Relaxed point defects in MgY2Cu2 (P4/mbm)

Each is one defect in a periodic cell, named by the atoms that it adds and removes. Nearby atoms may have rearranged, and its site needn't be the most stable one. Unless it was free, the lattice is the bulk crystal's, which may come from another functional.

One Y vacancy (Cu24Mg12Y23), relaxed in r2SCAN:
59
Lattice="7.6249 7.6249 0 -7.6249 7.6249 0 0 0 11.1286" pbc="T T T"
Mg -0.001 0.01 0.001
Mg -3.799 3.823 0.005
Cu -4.749 6.71 0.001
Cu -2.922 8.525 0.044
Cu 4.762 8.586 0.004
Cu 0.895 10.506 0.007
Cu -0.942 12.366 0.002
Cu 1.024 3.08 0.093
Mg 0.05 7.579 0.129
Mg 3.703 3.907 0.152
Cu -0.72 4.85 0.191
Cu 2.839 6.683 0.158
Cu 1.306 5.363 1.695
Y 2.572 8.992 1.85
Y -1.24 2.546 1.856
Y -2.566 6.295 1.872
Y 5.15 6.393 1.855
Y -5.177 8.902 1.866
Y -1.338 10.156 1.852
Y 1.303 12.737 1.855
Cu -0.576 4.878 3.397
Cu 2.774 6.589 3.46
Mg 3.771 3.894 3.581
Mg 0.075 7.581 3.561
Cu -4.753 6.716 3.737
Cu -2.955 8.556 3.678
Cu 4.777 8.592 3.705
Cu 0.893 10.488 3.692
Mg 3.808 11.419 3.709
Cu -0.924 12.372 3.714
Mg -0.031 15.174 3.755
Y -1.276 2.57 5.543
Y 1.344 5.149 5.547
Y -2.447 6.297 5.516
Y 5.052 6.337 5.538
Y 2.527 8.914 5.529
Y -1.34 10.117 5.529
Y -5.092 8.919 5.602
Y 1.309 12.698 5.567
Mg -0.006 0.02 7.403
Cu 0.945 2.938 7.413
Mg -3.782 3.821 7.411
Mg 3.8 3.832 7.409
Cu -0.863 4.758 7.419
Cu -4.703 6.694 7.416
Cu 2.887 6.742 7.419
Mg 0.013 7.642 7.412
Cu -2.875 8.522 7.424
Cu 4.759 8.586 7.406
Cu 0.88 10.49 7.416
Cu -0.956 12.342 7.407
Y -1.252 2.571 9.308
Y 1.347 5.188 9.278
Y -2.48 6.312 9.306
Y 5.099 6.366 9.283
Y 2.538 8.947 9.29
Y -5.121 8.952 9.305
Y -1.339 10.14 9.296
Y 1.292 12.729 9.274

One Mg vacancy (Cu24Mg11Y24), relaxed in r2SCAN:
59
Lattice="7.6249 7.6249 0 -7.6249 7.6249 0 0 0 11.1286" pbc="T T T"
Cu 0.99 3.01 0
Mg -3.812 3.812 0
Mg 3.812 3.812 0
Cu -0.945 4.72 0
Cu -4.615 6.635 0
Cu 2.905 6.68 0
Mg 0 7.625 0
Cu -2.905 8.57 0
Cu 4.615 8.615 0
Cu 0.945 10.529 0
Cu -0.99 12.24 0
Y -1.267 2.477 1.837
Y 5.148 6.357 1.837
Y -5.148 8.892 1.837
Y 1.267 12.773 1.837
Y 1.278 5.135 1.881
Y -2.49 6.346 1.881
Y 2.49 8.903 1.881
Y -1.278 10.114 1.881
Cu 0.91 2.872 3.692
Mg -3.812 3.812 3.679
Mg 3.812 3.812 3.679
Cu -0.939 4.712 3.703
Cu -4.753 6.715 3.692
Cu 2.912 6.685 3.703
Mg 0 7.625 3.742
Cu 4.753 8.535 3.692
Cu -2.912 8.564 3.703
Cu 0.939 10.537 3.703
Cu -0.91 12.378 3.692
Mg 0 0 3.848
Y -1.322 2.524 5.564
Y 1.295 5.105 5.564
Y -2.519 6.329 5.564
Y 5.101 6.302 5.564
Y -5.101 8.947 5.564
Y 2.519 8.92 5.564
Y -1.295 10.144 5.564
Y 1.322 12.726 5.564
Mg 0 0 7.28
Cu 0.91 2.872 7.437
Mg -3.812 3.812 7.449
Mg 3.812 3.812 7.449
Cu -0.939 4.712 7.426
Cu -4.753 6.715 7.437
Cu 2.912 6.685 7.426
Mg 0 7.625 7.387
Cu 4.753 8.535 7.437
Cu -2.912 8.564 7.426
Cu 0.939 10.537 7.426
Cu -0.91 12.378 7.437
Y 1.278 5.135 9.247
Y -2.49 6.346 9.247
Y 2.49 8.903 9.247
Y -1.278 10.114 9.247
Y -1.267 2.477 9.291
Y 5.148 6.357 9.291
Y -5.148 8.892 9.291
Y 1.267 12.773 9.291

One Cu vacancy (Cu23Mg12Y24, net moment 1.4 μB), relaxed in r2SCAN:
59
Lattice="7.6249 7.6249 0 -7.6249 7.6249 0 0 0 11.1286" pbc="T T T"
Cu 0.948 2.936 0
Cu -0.876 4.76 0
Cu -4.736 6.701 0
Mg -0.095 7.657 0
Cu -2.896 8.541 0
Cu 4.748 8.561 0
Cu 0.922 10.487 0
Mg -3.78 11.342 0
Mg 3.793 11.422 0
Cu -0.951 12.36 0
Mg -0.015 15.23 0
Y -1.294 2.518 1.849
Y 1.296 12.734 1.846
Y 1.316 5.128 1.867
Y -2.515 6.315 1.854
Y 5.1 6.313 1.858
Y -5.122 8.922 1.854
Y 2.501 8.912 1.858
Y -1.295 10.142 1.864
Cu 0.921 2.895 3.697
Mg 3.811 3.815 3.705
Cu -0.917 4.733 3.697
Cu -4.732 6.705 3.704
Cu 2.892 6.705 3.744
Mg 0.003 7.623 3.705
Mg 7.62 7.625 3.697
Cu -2.892 8.545 3.716
Cu 4.73 8.543 3.692
Cu 0.931 10.52 3.705
Mg 3.813 11.433 3.697
Cu -0.917 12.368 3.705
Y -1.297 2.515 5.564
Y 1.294 5.106 5.564
Y -2.517 6.317 5.564
Y 5.131 6.33 5.564
Y -5.121 8.921 5.564
Y 2.517 8.944 5.564
Y -1.288 10.149 5.564
Y 1.309 12.746 5.564
Cu 0.921 2.895 7.431
Mg 3.811 3.815 7.423
Cu -0.917 4.733 7.431
Cu -4.732 6.705 7.425
Cu 2.892 6.705 7.385
Mg 0.003 7.623 7.423
Mg 7.62 7.625 7.431
Cu -2.892 8.545 7.413
Cu 4.73 8.543 7.437
Cu 0.931 10.52 7.424
Mg 3.813 11.433 7.431
Cu -0.917 12.368 7.424
Y -1.294 2.518 9.28
Y 1.316 5.128 9.262
Y -2.515 6.315 9.275
Y 5.1 6.313 9.271
Y -5.122 8.922 9.275
Y 2.501 8.912 9.271
Y -1.295 10.142 9.264
Y 1.296 12.734 9.282
